Relaxed surfaces of InN (F-43m)

Miller indices refer to the conventional cell with roughly a = 5.0 Å. A slab's termination, or an adsorbate's site, needn't be the most stable one. Unless it was free, the lattice is the bulk crystal's, which may come from another functional.

A (110) slab with H added as an adsorbate (HIn10N10), relaxed in r2SCAN with the first 12 atoms held:
21
Lattice="3.5348 4.999 0 -3.5348 4.999 0 0 0 21.4096" pbc="T T F"
N -1.767 6.208 5.883
N 1.767 6.208 5.883
In 0 0.173 6.106
In 0 5.172 6.106
N 0 3.692 7.677
In -1.767 7.461 7.65
In 1.767 7.461 7.65
N 0 8.691 7.677
In 0 4.96 9.455
N -1.767 6.214 9.455
N 1.767 6.214 9.455
In 0 9.959 9.455
N -0.01 3.691 11.243
In -1.767 7.478 11.186
N 0.009 8.692 11.244
In 1.767 7.434 11.266
In 0.093 5.03 12.904
In 3.439 5.026 12.911
N -1.769 6.117 12.958
N 1.766 6.258 13.096
H -1.767 6.739 13.77

A (110) slab with H added as an adsorbate (HIn10N10, net moment 1 μB), relaxed in HSE06+D4 with the first 12 atoms held:
21
Lattice="3.5348 4.999 0 -3.5348 4.999 0 0 0 21.4096" pbc="T T F"
N -1.767 6.208 5.883
N 1.767 6.208 5.883
In 0 0.173 6.106
In 0 5.172 6.106
N 0 3.692 7.677
In -1.767 7.461 7.65
In 1.767 7.461 7.65
N 0 8.691 7.677
In 0 4.96 9.455
N -1.767 6.214 9.455
N 1.767 6.214 9.455
In 0 9.959 9.455
N -0.008 3.692 11.213
In 1.774 7.45 11.238
In -1.765 7.498 11.159
N 0.013 8.688 11.192
In 0.085 5.153 12.738
N -1.789 6.119 12.875
In 3.456 4.887 13.024
N 1.81 6.206 12.969
H -1.751 6.718 13.7

A (110) slab with H added as an adsorbate (HIn10N10), relaxed in HSE06+D4 with the first 12 atoms held:
21
Lattice="3.5348 4.999 0 -3.5348 4.999 0 0 0 21.4096" pbc="T T F"
N -1.767 6.208 5.883
N 1.767 6.208 5.883
In 0 0.173 6.106
In 0 5.172 6.106
N 0 3.692 7.677
In -1.767 7.461 7.65
In 1.767 7.461 7.65
N 0 8.691 7.677
In 0 4.96 9.455
N -1.767 6.214 9.455
N 1.767 6.214 9.455
In 0 9.959 9.455
N -0.009 3.689 11.22
In 1.768 7.447 11.235
In -1.767 7.49 11.155
N 0.009 8.688 11.22
In 0.089 5.048 12.843
In 3.446 5.044 12.848
N -1.768 6.121 12.911
N 1.768 6.24 13.029
H -1.767 6.737 13.725
